Relaxed structures: FrNa2AsS4

In FrNa2AsS4, one S atom in 16 was replaced by P or Te. All runs used one cell of 32 atoms, in which the atoms and the lattice relaxed.

FrNa2AsS4 (I-42m), relaxed in HSE06:
{"group": "I-42m", "cell": {"a": 7.242, "c": 8.993}, "sites": [["As", "2b", 0, 0, 0.5], ["Fr", "2a", 0, 0, 0], ["Na", "4d", 0, 0.5, 0.25], ["S", "8i", 0.174, 0.174, 0.6376]]}

FrNa2AsS4 (I-42m), relaxed in PBEsol:
{"group": "I-42m", "cell": {"a": 7.204, "c": 8.747}, "sites": [["As", "2b", 0, 0, 0.5], ["Fr", "2a", 0, 0, 0], ["Na", "4d", 0, 0.5, 0.25], ["S", "8i", 0.1769, 0.1769, 0.6404]]}

P substituting for S in FrNa2AsS4 (I-42m), 1 in 16, spin-polarized, relaxed in HSE06:
32
Lattice="7.2427 7.2427 -0.0497 -7.2501 7.2501 0 7.2168 -0.0334 9.0221" pbc="T T T"
As 3.632 3.632 -0.02
Fr 0.019 7.269 -0.008
S 2.382 4.904 1.218
S -2.346 9.632 1.218
S 4.864 9.597 1.164
S 2.347 12.114 1.164
Na -0.031 3.683 2.181
Na -3.567 7.219 2.181
Na 3.627 7.261 2.247
Na 0.01 10.877 2.247
S 5.993 5.993 3.216
P 8.484 8.484 3.176
S -1.27 5.98 3.251
S 1.25 8.5 3.281
Fr 3.635 3.635 4.475
As -0.019 7.232 4.505
As 7.214 7.214 4.542
Fr 3.613 10.864 4.48
S 1.228 5.954 5.743
S -1.296 8.478 5.743
S 8.442 5.925 5.799
S 5.925 8.442 5.799
Na 10.828 7.195 6.718
Na 7.195 10.828 6.718
Na 7.213 3.577 6.786
Na 3.577 7.213 6.786
S 9.579 9.579 7.675
S 4.847 12.097 7.737
S 4.858 4.858 7.782
S 2.327 9.577 7.786
As 3.584 3.584 8.992
Fr -0.047 7.203 8.972

P substituting for S in FrNa2AsS4 (I-42m), 1 in 16, spin-polarized, relaxed in PBEsol:
32
Lattice="7.1999 7.1999 -0.0414 -7.2191 7.2191 0 7.1844 -0.0347 8.7712" pbc="T T T"
As 3.612 3.612 -0.016
Fr 0.001 7.22 -0.002
S 2.345 4.895 1.211
S 4.859 9.531 1.164
S -2.325 9.564 1.211
S 2.312 12.078 1.164
Na -0.034 3.665 2.136
Na -3.554 7.185 2.136
Na 3.602 7.22 2.179
Na 0.001 10.821 2.179
P 8.448 8.448 3.045
S -1.291 5.928 3.149
S 5.938 5.938 3.118
S 1.257 8.476 3.163
Fr 3.598 3.598 4.353
As -0.021 7.198 4.384
As 7.184 7.184 4.417
Fr 3.583 10.802 4.361
S 1.244 5.911 5.611
S -1.308 8.463 5.611
S 8.419 5.879 5.669
S 5.879 8.419 5.669
Na 10.776 7.158 6.536
Na 7.158 10.776 6.536
Na 7.179 3.558 6.599
Na 3.558 7.179 6.599
S 4.846 4.846 7.525
S 2.296 9.515 7.539
S 9.498 9.498 7.451
S 4.843 12.062 7.506
As 3.565 3.565 8.742
Fr -0.041 7.178 8.732

P substituting for S in FrNa2AsS4 (I-42m), 1 in 16, spin-polarized, relaxed in r2SCAN:
32
Lattice="7.2407 7.2407 -0.048 -7.2517 7.2517 0 7.2174 -0.0343 8.9373" pbc="T T T"
As 3.63 3.63 -0.02
Fr 0.014 7.266 -0.003
S 2.377 4.912 1.213
S -2.34 9.629 1.213
S 4.87 9.593 1.161
S 2.342 12.122 1.161
Na -0.031 3.687 2.157
Na -3.565 7.221 2.157
Na 3.626 7.262 2.226
Na 0.01 10.877 2.226
P 8.482 8.482 3.139
S -1.278 5.973 3.215
S 5.981 5.981 3.178
S 1.254 8.506 3.244
Fr 3.627 3.627 4.433
Fr 3.61 10.862 4.438
As -0.02 7.231 4.464
As 7.213 7.213 4.5
S 1.234 5.95 5.699
S -1.302 8.486 5.699
S 8.448 5.919 5.757
S 5.919 8.448 5.757
Na 7.213 3.576 6.725
Na 3.576 7.213 6.725
Na 10.829 7.193 6.656
Na 7.193 10.829 6.656
S 9.568 9.568 7.595
S 4.861 4.861 7.698
S 2.321 9.573 7.7
S 4.852 12.104 7.661
As 3.581 3.581 8.905
Fr -0.045 7.207 8.893

Te substituting for S in FrNa2AsS4 (I-42m), 1 in 16, relaxed in HSE06:
32
Lattice="7.3645 7.3645 -0.0898 -7.2282 7.2282 0 7.2436 0.0153 8.9994" pbc="T T T"
As 3.737 10.965 -0.054
Fr 0.168 7.396 -0.043
S 2.456 4.961 1.204
S -2.267 9.685 1.204
S 4.965 9.681 1.184
S 2.453 12.193 1.184
Na -0.058 3.816 1.957
Na -3.412 7.17 1.957
Na 3.697 7.328 2.202
Na 0.1 10.925 2.202
S 6.066 6.066 3.148
S -1.215 6.013 3.248
Te 1.414 1.414 3.339
S 1.319 8.547 3.293
Fr 3.723 10.951 4.434
As 7.238 7.238 4.538
As 0.041 7.269 4.501
Fr 3.845 3.845 4.568
S 1.277 5.998 5.746
S -1.23 8.505 5.746
S 8.469 5.948 5.775
S 5.948 8.469 5.775
Na 10.918 7.355 6.485
Na 7.355 10.918 6.485
Na 7.262 3.61 6.799
Na 3.61 7.262 6.799
S 9.778 9.778 7.598
S 4.946 12.174 7.664
S 2.409 9.637 7.771
S 4.952 4.952 7.947
As 3.705 10.933 8.948
Fr 7.321 14.549 8.861

Te substituting for S in FrNa2AsS4 (I-42m), 1 in 16, relaxed in PBEsol:
32
Lattice="7.3398 7.3398 -0.0891 -7.1629 7.1629 0 7.1972 0.0343 8.7395" pbc="T T T"
As 3.681 3.681 -0.035
Fr 0.205 7.368 -0.045
As 3.746 10.909 -0.042
S 2.435 4.958 1.219
S -2.205 9.598 1.219
S 4.982 9.603 1.187
S 2.44 12.145 1.187
Na -0.056 3.791 1.826
Na -3.372 7.107 1.826
Na 3.69 7.297 2.147
Na 0.134 10.853 2.147
S 6.034 6.034 3.016
Te 1.447 1.447 3.244
S -1.218 5.945 3.152
S 1.349 8.512 3.183
Fr 3.716 10.879 4.306
Fr 3.849 3.849 4.448
As 0.058 7.221 4.379
As 7.221 7.221 4.402
S 1.305 5.931 5.615
S 8.451 5.905 5.633
S -1.232 8.468 5.615
S 5.905 8.451 5.633
Na 10.864 7.33 6.227
Na 7.33 10.864 6.227
Na 7.219 3.605 6.598
Na 3.605 7.219 6.598
S 9.746 9.746 7.323
S 4.96 12.122 7.415
S 2.396 9.559 7.563
S 4.972 4.972 7.752
Fr 7.306 14.469 8.61

Te substituting for S in FrNa2AsS4 (I-42m), 1 in 16, relaxed in r2SCAN:
32
Lattice="7.378 7.378 -0.1094 -7.2056 7.2056 0 7.2263 0.0207 8.8984" pbc="T T T"
Fr 0.209 7.415 -0.051
As 3.762 10.967 -0.063
As 3.7 3.7 -0.046
S 2.457 4.97 1.211
S -2.236 9.663 1.211
S 4.984 9.664 1.173
S 2.458 12.19 1.173
Na -0.058 3.81 1.875
Na -3.396 7.147 1.875
Na 3.704 7.332 2.168
Na 0.127 10.91 2.168
S 6.078 6.078 3.062
S -1.211 5.994 3.201
Te 1.434 1.434 3.334
S 1.341 8.546 3.258
Fr 3.737 10.943 4.372
Fr 3.874 3.874 4.52
As 7.244 7.244 4.471
As 0.051 7.256 4.45
S 8.464 5.932 5.707
S 1.286 5.971 5.694
S -1.235 8.492 5.694
S 5.932 8.464 5.707
Na 10.91 7.364 6.329
Na 7.364 10.91 6.329
Na 7.251 3.61 6.715
Na 3.61 7.251 6.715
S 9.799 9.799 7.455
S 4.964 12.169 7.566
S 2.413 9.618 7.691
S 4.972 4.972 7.904
Fr 7.339 14.544 8.747
